Relaxed crystal structures

Cd2SCl2 (P-3m1), relaxed in r2SCAN+rVV10:
{"group": "P-3m1", "cell": {"a": 3.835, "c": 8.94}, "sites": [["S", "1a", 0, 0, 0], ["Cd", "2d", "1/3", "2/3", 0.1748], ["Cl", "2d", "2/3", "1/3", 0.3363]]}

Cd3S2Cl2 (R-3m), relaxed in r2SCAN+rVV10:
{"group": "R-3m", "cell": {"a": 3.836, "c": 36.206}, "sites": [["Cd", "3a", 0, 0, 0], ["S", "6c", 0, 0, 0.3767], ["Cd", "6c", 0, 0, 0.7531], ["Cl", "6c", 0, 0, 0.1263]]}

Cd7S6Cl2 (P-4m2), relaxed in r2SCAN+rVV10:
{"group": "P-4m2", "cell": {"a": 4.139, "c": 22.308}, "sites": [["Cd", "1a", 0, 0, 0], ["S", "2g", 0, 0.5, 0.0655], ["Cd", "2f", 0.5, 0.5, 0.131], ["S", "2g", 0, 0.5, 0.8035], ["Cd", "2e", 0, 0, 0.2621], ["S", "2g", 0, 0.5, 0.3275], ["Cd", "2f", 0.5, 0.5, 0.3922], ["Cl", "2g", 0, 0.5, 0.5453]]}

Cd7(BF4)2S6 (P-4), relaxed in r2SCAN+rVV10:
{"group": "P-4", "cell": {"a": 4.206, "c": 24.93}, "sites": [["Cd", "1a", 0, 0, 0], ["S", "2g", 0, 0.5, 0.0571], ["Cd", "2f", 0.5, 0.5, 0.1142], ["S", "2g", 0, 0.5, 0.8287], ["Cd", "2e", 0, 0, 0.2284], ["S", "2g", 0, 0.5, 0.2857], ["Cd", "2f", 0.5, 0.5, 0.342], ["B", "2g", 0, 0.5, 0.5661], ["F", "4h", 0.7173, 0.1602, 0.3948], ["F", "4h", 0.6722, 0.7828, 0.4598]]}

Cd7(BF4)2S6 (P1), no spin, relaxed in r2SCAN+rVV10:
{"group": "P1", "cell": {"a": 4.118, "b": 4.124, "c": 25.217, "alpha": 86.7, "beta": 87.93, "gamma": 90.04}, "sites": [["Cd", "1a", 0, 0, 0], ["S", "1a", -0.013, 0.4795, 0.0584], ["S", "1a", 0.5129, 0.0206, 0.9415], ["Cd", "1a", 0.474, 0.4587, 0.1169], ["Cd", "1a", 0.5256, 0.5412, 0.8831], ["S", "1a", 0.4617, -0.0618, 0.1753], ["S", "1a", 0.0386, 0.5611, 0.8245], ["Cd", "1a", -0.0507, -0.0798, 0.2338], ["Cd", "1a", 0.054, 0.0811, 0.7662], ["S", "1a", -0.0709, 0.3994, 0.2924], ["S", "1a", 0.5668, 0.109, 0.7074], ["Cd", "1a", 0.4093, 0.3329, 0.3527], ["Cd", "1a", 0.535, 0.6366, 0.6473], ["B", "1a", 0.7321, -0.0576, 0.4351], ["F", "1a", 0.5408, 0.8096, 0.3871], ["F", "1a", 0.9511, 0.1564, 0.4056], ["F", "1a", 0.8776, 0.6945, 0.4599], ["F", "1a", 0.5022, 0.1158, 0.4601], ["B", "1a", 0.1955, 0.3261, 0.5649], ["F", "1a", 1.0307, 0.5065, 0.6128], ["F", "1a", 0.3883, 0.0993, 0.5944], ["F", "1a", 0.9642, 0.1881, 0.5388], ["F", "1a", 0.3884, 0.5597, 0.5412]]}

Cd7P2O4S6F4 (P-4), relaxed in r2SCAN+rVV10:
{"group": "P-4", "cell": {"a": 4.174, "c": 26.026}, "sites": [["Cd", "1a", 0, 0, 0], ["S", "2g", 0, 0.5, 0.0554], ["Cd", "2f", 0.5, 0.5, 0.1108], ["S", "2g", 0, 0.5, 0.8338], ["Cd", "2e", 0, 0, 0.2216], ["S", "2g", 0, 0.5, 0.2773], ["Cd", "2f", 0.5, 0.5, 0.3323], ["P", "2g", 0, 0.5, 0.5758], ["O", "4h", 0.7138, 0.2157, 0.3938], ["F", "4h", 0.7046, 0.806, 0.4622]]}

CdP2O4F4 (P2/c), relaxed in r2SCAN+rVV10:
{"group": "P2/c", "cell": {"a": 8.068, "b": 5.537, "c": 6.721, "beta": 80.81}, "sites": [["Cd", "2e", 0, 0.1626, 0.25], ["O", "4g", 0.1211, 0.8548, 0.0466], ["O", "4g", 0.2006, 0.4317, 0.1555], ["P", "4g", 0.2496, 0.6838, 0.1051], ["F", "4g", 0.4075, 0.6922, 0.9435], ["F", "4g", 0.3211, 0.8029, 0.2812]]}

Cd10P2O4S9F4 (I-4), relaxed in r2SCAN+rVV10:
{"group": "I-4", "cell": {"a": 4.164, "c": 69.576}, "sites": [["S", "2a", 0, 0, 0], ["Cd", "4f", 0, 0.5, 0.0208], ["S", "4e", 0, 0, 0.5416], ["Cd", "4f", 0, 0.5, 0.9376], ["S", "4e", 0, 0, 0.0832], ["Cd", "4f", 0, 0.5, 0.104], ["S", "4e", 0, 0, 0.6248], ["Cd", "4f", 0, 0.5, 0.8544], ["S", "4e", 0, 0, 0.1665], ["Cd", "4f", 0, 0.5, 0.1872], ["P", "4e", 0, 0, 0.7216], ["O", "8g", 0.7159, 0.7145, 0.2102], ["F", "8g", 0.3054, 0.7048, 0.2358]]}

Cd7Zn2S8Cl2 (P-4m2), relaxed in r2SCAN+rVV10:
{"group": "P-4m2", "cell": {"a": 4.034, "c": 28.196}, "sites": [["Cd", "1a", 0, 0, 0], ["S", "2g", 0, 0.5, 0.0538], ["Cd", "2f", 0.5, 0.5, 0.1076], ["S", "2g", 0, 0.5, 0.8385], ["Zn", "2e", 0, 0, 0.205], ["S", "2g", 0, 0.5, 0.2485], ["Cd", "2f", 0.5, 0.5, 0.3024], ["S", "2g", 0, 0.5, 0.6438], ["Cd", "2e", 0, 0, 0.4095], ["Cl", "2g", 0, 0.5, 0.4611]]}

Cd10P2O4S9F4 (P1), relaxed in r2SCAN+rVV10:
{"group": "P1", "cell": {"a": 4.107, "b": 4.108, "c": 34.936, "alpha": 90.18, "beta": 88.72, "gamma": 90}, "sites": [["S", "1a", 0, 0, 0], ["Cd", "1a", 0.9919, 0.5011, 0.0423], ["S", "1a", 0.4839, 0.5022, 0.0847], ["Cd", "1a", 0.4758, 0.0033, 0.127], ["S", "1a", 0.9677, 0.0045, 0.1693], ["Cd", "1a", 0.9596, 0.5057, 0.2117], ["S", "1a", 0.4515, 0.5062, 0.254], ["Cd", "1a", 0.4448, 0.007, 0.2963], ["S", "1a", 0.9366, 0.014, 0.3388], ["Cd", "1a", 0.906, 0.5208, 0.3823], ["O", "1a", 0.3621, 0.701, 0.4148], ["O", "1a", 0.768, 0.1524, 0.4267], ["P", "1a", 0.5251, 0.922, 0.4428], ["F", "1a", 0.2797, 0.0969, 0.4694], ["F", "1a", 0.6938, 0.7078, 0.4727], ["Cd", "1a", 0.5081, 0.9989, 0.9577], ["S", "1a", 0.5161, 0.4978, 0.9153], ["Cd", "1a", 0.0242, 0.4967, 0.873], ["S", "1a", 0.0324, 0.9956, 0.8307], ["Cd", "1a", 0.5405, 0.9946, 0.7883], ["S", "1a", 0.548, 0.4934, 0.746], ["Cd", "1a", 0.0557, 0.491, 0.7037], ["S", "1a", 0.0697, 0.99, 0.6612], ["Cd", "1a", 0.5836, 1.0112, 0.6176], ["O", "1a", 0.7688, 0.5481, 0.5852], ["O", "1a", 0.2222, 0.1397, 0.5733], ["P", "1a", 0.9948, 0.3793, 0.5572], ["F", "1a", 0.1747, 0.6187, 0.5306], ["F", "1a", 0.786, 0.204, 0.5272]]}

Cd10P2O4S9F4 (P-4), relaxed in r2SCAN+rVV10:
{"group": "P-4", "cell": {"a": 4.124, "c": 34.895}, "sites": [["S", "1a", 0, 0, 0], ["Cd", "2g", 0, 0.5, 0.0421], ["S", "2f", 0.5, 0.5, 0.0842], ["Cd", "2g", 0, 0.5, 0.8737], ["S", "2e", 0, 0, 0.1684], ["Cd", "2g", 0, 0.5, 0.2106], ["S", "2f", 0.5, 0.5, 0.2527], ["Cd", "2g", 0, 0.5, 0.7053], ["S", "2e", 0, 0, 0.3371], ["Cd", "2g", 0, 0.5, 0.3801], ["P", "2g", 0, 0.5, 0.5572], ["O", "4h", 0.7071, 0.2275, 0.4209], ["F", "4h", 0.2903, 0.1935, 0.4713]]}
